Relaxed structures: Fm-3m MgO(100) on Fm-3m LaN(100)

8 cells of MgO(100) on 5 of LaN(100), with [010] along [01-3]; the film is strained by −0.1% and −0.1% in the plane and +0.3% along its normal. The learned potential PET-MAD placed the film on the substrate, for up to three pairs of terminations. DFT then relaxed up to 6 Å on each side of the interface, with the rest of the substrate held and the rest of the film rigid, and the same atoms of each slab alone.

The interface (45 La, 72 Mg, 45 N and 72 O atoms), relaxed in r2SCAN+rVV10:
234
Lattice="3.7406 7.4812 0 -7.4812 3.7406 0 0 0 53.76" pbc="T T F"
La -7.479 3.743 6.634
La -3.738 3.743 6.634
La 0.002 3.743 6.634
La -3.738 7.483 6.634
La 0.002 7.484 6.634
N -1.877 1.858 6.728
N -5.617 5.598 6.728
N -1.877 5.598 6.728
N 1.864 5.598 6.728
N -1.877 9.339 6.728
N -0.004 0.003 9.08
N -3.744 3.743 9.08
N -0.004 3.743 9.08
N -3.744 7.484 9.08
N -0.004 7.484 9.08
La -1.868 1.871 9.161
La -5.608 5.611 9.161
La -1.868 5.611 9.161
La 1.873 5.611 9.161
La -1.868 9.352 9.161
La 0 0 11.755
N -1.87 1.87 11.755
La -3.741 3.741 11.755
La 0 3.741 11.755
N -5.611 5.611 11.755
N -1.87 5.611 11.755
N 1.87 5.611 11.755
La -3.741 7.481 11.755
La 0 7.481 11.755
N -1.87 9.351 11.755
N 0 0 14.4
La -1.87 1.87 14.4
N -3.741 3.741 14.4
N 0 3.741 14.4
La -5.611 5.611 14.4
La -1.87 5.611 14.4
La 1.87 5.611 14.4
N -3.741 7.481 14.4
N 0 7.481 14.4
La -1.87 9.351 14.4
La 0 0 17.045
N -1.87 1.87 17.045
La -3.741 3.741 17.045
La 0 3.741 17.045
N -5.611 5.611 17.045
N -1.87 5.611 17.045
N 1.87 5.611 17.045
La -3.741 7.481 17.045
La 0 7.481 17.045
N -1.87 9.351 17.045
N 0 0 19.69
La -1.87 1.87 19.69
N -3.741 3.741 19.69
N 0 3.741 19.69
La -5.611 5.611 19.69
La -1.87 5.611 19.69
La 1.87 5.611 19.69
N -3.741 7.481 19.69
N 0 7.481 19.69
La -1.87 9.351 19.69
La 0 0 22.335
N -1.87 1.87 22.335
La -3.741 3.741 22.335
La 0 3.741 22.335
N -5.611 5.611 22.335
N -1.87 5.611 22.335
N 1.87 5.611 22.335
La -3.741 7.481 22.335
La 0 7.481 22.335
N -1.87 9.351 22.335
La -1.876 1.89 25.02
La -5.601 5.586 25.014
La -1.862 5.625 25.01
La 1.877 5.608 24.988
N -3.701 7.456 25.018
N -0.038 7.51 25
La -1.869 9.329 25.017
N -3.735 3.747 25.064
N 0.005 3.78 25.148
N -3.747 11.183 25.15
N -2.059 1.969 27.411
N -5.493 5.558 27.395
N 1.827 5.661 27.414
La -3.727 3.747 27.603
La 0.046 3.823 27.571
N -1.747 5.691 27.583
La -3.719 7.408 27.589
La 0.001 7.534 27.582
N -2.048 9.26 27.57
La -3.762 11.126 27.576
Mg -1.469 5.941 30.143
Mg -2.277 8.926 30.176
O -3.332 6.991 30.316
O -0.409 7.869 30.301
O -5.107 3.275 30.442
O -2.371 4.109 30.438
O 0.432 5.037 30.449
Mg -3.194 2.24 30.498
Mg -4.279 5.139 30.524
Mg 1.447 6.908 30.517
Mg -5.183 7.929 30.548
O -4.169 9.804 30.46
O -1.352 1.307 30.568
O -6.122 6.059 30.591
Mg -0.495 3.176 30.65
Mg -6.982 4.193 30.658
Mg -3.237 6.985 32.529
Mg -0.495 7.869 32.52
O -2.315 8.827 32.549
Mg -1.413 1.325 32.639
O -3.272 2.264 32.577
Mg -5.121 3.193 32.58
O -0.489 3.224 32.65
Mg -2.353 4.18 32.577
O -4.203 5.108 32.587
Mg 0.429 5.106 32.583
Mg -6.069 6.045 32.649
O -1.42 6.029 32.554
O 1.395 6.939 32.583
O -5.134 7.913 32.595
Mg -4.171 9.749 32.587
O -6.992 4.146 32.653
O -1.406 1.341 34.703
Mg -3.277 2.276 34.69
O -5.133 3.216 34.691
Mg -0.476 3.226 34.709
Mg -7.004 4.146 34.71
O -2.344 4.156 34.691
Mg -4.199 5.095 34.692
O 0.464 5.091 34.692
O -6.074 6.03 34.707
Mg -1.408 6.031 34.681
O -3.27 6.965 34.683
Mg 1.396 6.951 34.691
Mg -5.134 7.903 34.694
O -0.466 7.89 34.681
Mg -2.327 8.823 34.681
O -4.202 9.762 34.693
Mg -1.401 1.348 36.795
O -3.271 2.283 36.795
Mg -5.142 3.219 36.795
O -0.466 3.219 36.795
O -7.012 4.154 36.795
Mg -2.336 4.154 36.795
O -4.207 5.089 36.795
Mg 0.469 5.089 36.795
Mg -6.077 6.024 36.795
O -1.401 6.024 36.795
Mg -3.271 6.959 36.795
O 1.404 6.959 36.795
O -5.142 7.894 36.795
Mg -0.466 7.894 36.795
O -2.336 8.829 36.795
Mg -4.207 9.765 36.795
O -1.401 1.348 38.893
Mg -3.271 2.283 38.893
O -5.142 3.219 38.893
Mg -0.466 3.219 38.893
Mg -7.012 4.154 38.893
O -2.336 4.154 38.893
Mg -4.207 5.089 38.893
O 0.469 5.089 38.893
O -6.077 6.024 38.893
Mg -1.401 6.024 38.893
O -3.271 6.959 38.893
Mg 1.404 6.959 38.893
Mg -5.142 7.894 38.893
O -0.466 7.894 38.893
Mg -2.336 8.829 38.893
O -4.207 9.765 38.893
Mg -1.401 1.348 40.991
O -3.271 2.283 40.991
Mg -5.142 3.219 40.991
O -0.466 3.219 40.991
O -7.012 4.154 40.991
Mg -2.336 4.154 40.991
O -4.207 5.089 40.991
Mg 0.469 5.089 40.991
Mg -6.077 6.024 40.991
O -1.401 6.024 40.991
Mg -3.271 6.959 40.991
O 1.404 6.959 40.991
O -5.142 7.894 40.991
Mg -0.466 7.894 40.991
O -2.336 8.829 40.991
Mg -4.207 9.765 40.991
O -1.403 1.348 43.074
Mg -3.274 2.283 43.092
O -5.144 3.218 43.074
Mg -0.468 3.218 43.092
Mg -7.014 4.153 43.092
O -2.338 4.153 43.074
Mg -4.209 5.088 43.092
O 0.467 5.089 43.074
O -6.079 6.024 43.074
Mg -1.404 6.023 43.092
O -3.273 6.959 43.074
Mg 1.402 6.958 43.092
Mg -5.144 7.894 43.092
O -0.468 7.894 43.074
Mg -2.339 8.829 43.092
O -4.208 9.764 43.074
Mg -1.404 1.348 45.186
O -3.275 2.283 45.168
Mg -5.145 3.218 45.186
O -0.469 3.218 45.168
O -7.015 4.153 45.168
Mg -2.339 4.153 45.186
O -4.21 5.088 45.168
Mg 0.466 5.088 45.186
Mg -6.08 6.024 45.186
O -1.404 6.024 45.168
Mg -3.274 6.959 45.186
O 1.401 6.959 45.168
O -5.145 7.894 45.168
Mg -0.469 7.894 45.186
O -2.339 8.829 45.168
Mg -4.21 9.764 45.186
O -1.404 1.348 47.291
Mg -3.275 2.283 47.275
O -5.145 3.218 47.291
Mg -0.469 3.218 47.275
Mg -7.015 4.153 47.275
O -2.339 4.154 47.291
Mg -4.21 5.088 47.275
O 0.466 5.089 47.291
O -6.08 6.024 47.291
Mg -1.404 6.023 47.275
O -3.274 6.959 47.291
Mg 1.401 6.959 47.275
Mg -5.145 7.894 47.275
O -0.469 7.894 47.291
Mg -2.34 8.829 47.275
O -4.209 9.764 47.291

The strained slab of Fm-3m MgO(100) alone (72 Mg and 72 O atoms), relaxed in r2SCAN+rVV10:
144
Lattice="3.7406 7.4812 0 -7.4812 3.7406 0 0 0 30.24" pbc="T T F"
O -1.397 1.352 6.694
Mg -3.268 2.287 6.734
O -5.138 3.222 6.694
Mg -0.462 3.222 6.734
Mg -7.008 4.157 6.734
O -2.333 4.157 6.694
Mg -4.203 5.092 6.734
O 0.473 5.092 6.694
O -6.073 6.027 6.694
Mg -1.397 6.027 6.734
O -3.268 6.963 6.694
Mg 1.408 6.963 6.734
Mg -5.138 7.898 6.734
O -0.462 7.898 6.694
Mg -2.333 8.833 6.734
O -4.203 9.768 6.694
Mg -1.397 1.352 8.815
O -3.268 2.287 8.822
Mg -5.138 3.222 8.815
O -0.462 3.222 8.822
O -7.008 4.157 8.822
Mg -2.332 4.157 8.815
O -4.203 5.092 8.822
Mg 0.473 5.092 8.815
Mg -6.073 6.027 8.815
O -1.397 6.027 8.822
Mg -3.268 6.963 8.815
O 1.408 6.963 8.822
O -5.138 7.898 8.822
Mg -0.462 7.898 8.815
O -2.332 8.833 8.822
Mg -4.203 9.768 8.815
O -1.397 1.352 10.92
Mg -3.267 2.287 10.921
O -5.138 3.222 10.92
Mg -0.462 3.222 10.921
Mg -7.008 4.157 10.921
O -2.332 4.157 10.92
Mg -4.202 5.092 10.921
O 0.473 5.092 10.92
O -6.073 6.027 10.92
Mg -1.397 6.027 10.921
O -3.267 6.963 10.92
Mg 1.408 6.963 10.921
Mg -5.138 7.898 10.921
O -0.462 7.898 10.92
Mg -2.332 8.833 10.921
O -4.202 9.768 10.92
Mg -1.397 1.352 13.022
O -3.267 2.287 13.022
Mg -5.137 3.222 13.022
O -0.462 3.222 13.022
O -7.008 4.157 13.022
Mg -2.332 4.157 13.022
O -4.202 5.092 13.022
Mg 0.474 5.092 13.022
Mg -6.073 6.027 13.022
O -1.397 6.027 13.022
Mg -3.267 6.963 13.022
O 1.409 6.963 13.022
O -5.137 7.898 13.022
Mg -0.462 7.898 13.022
O -2.332 8.833 13.022
Mg -4.202 9.768 13.022
O -1.397 1.352 15.12
Mg -3.267 2.287 15.12
O -5.137 3.222 15.12
Mg -0.462 3.222 15.12
Mg -7.008 4.157 15.12
O -2.332 4.157 15.12
Mg -4.202 5.092 15.12
O 0.474 5.092 15.12
O -6.073 6.027 15.12
Mg -1.397 6.027 15.12
O -3.267 6.963 15.12
Mg 1.409 6.963 15.12
Mg -5.137 7.898 15.12
O -0.462 7.898 15.12
Mg -2.332 8.833 15.12
O -4.202 9.768 15.12
Mg -1.397 1.352 17.218
O -3.267 2.287 17.218
Mg -5.137 3.222 17.218
O -0.462 3.222 17.218
O -7.008 4.157 17.218
Mg -2.332 4.157 17.218
O -4.202 5.092 17.218
Mg 0.474 5.092 17.218
Mg -6.073 6.027 17.218
O -1.397 6.027 17.218
Mg -3.267 6.963 17.218
O 1.409 6.963 17.218
O -5.137 7.898 17.218
Mg -0.462 7.898 17.218
O -2.332 8.833 17.218
Mg -4.202 9.768 17.218
O -1.399 1.351 19.301
Mg -3.27 2.286 19.318
O -5.139 3.222 19.301
Mg -0.464 3.221 19.318
Mg -7.01 4.157 19.318
O -2.334 4.157 19.301
Mg -4.205 5.092 19.318
O 0.471 5.092 19.301
O -6.075 6.027 19.301
Mg -1.399 6.027 19.318
O -3.269 6.962 19.301
Mg 1.406 6.962 19.318
Mg -5.14 7.897 19.318
O -0.464 7.897 19.301
Mg -2.334 8.832 19.318
O -4.204 9.768 19.301
Mg -1.4 1.351 21.413
O -3.27 2.287 21.395
Mg -5.141 3.222 21.413
O -0.465 3.222 21.395
O -7.011 4.157 21.395
Mg -2.335 4.157 21.413
O -4.205 5.092 21.395
Mg 0.47 5.092 21.413
Mg -6.076 6.027 21.413
O -1.4 6.027 21.395
Mg -3.27 6.962 21.413
O 1.405 6.962 21.395
O -5.141 7.897 21.395
Mg -0.465 7.897 21.413
O -2.335 8.833 21.395
Mg -4.205 9.768 21.413
O -1.4 1.351 23.518
Mg -3.27 2.286 23.502
O -5.14 3.222 23.518
Mg -0.465 3.221 23.502
Mg -7.011 4.157 23.502
O -2.335 4.157 23.518
Mg -4.206 5.092 23.502
O 0.471 5.092 23.518
O -6.076 6.027 23.518
Mg -1.4 6.027 23.502
O -3.27 6.962 23.518
Mg 1.405 6.962 23.502
Mg -5.141 7.897 23.502
O -0.465 7.898 23.518
Mg -2.335 8.832 23.502
O -4.205 9.768 23.518
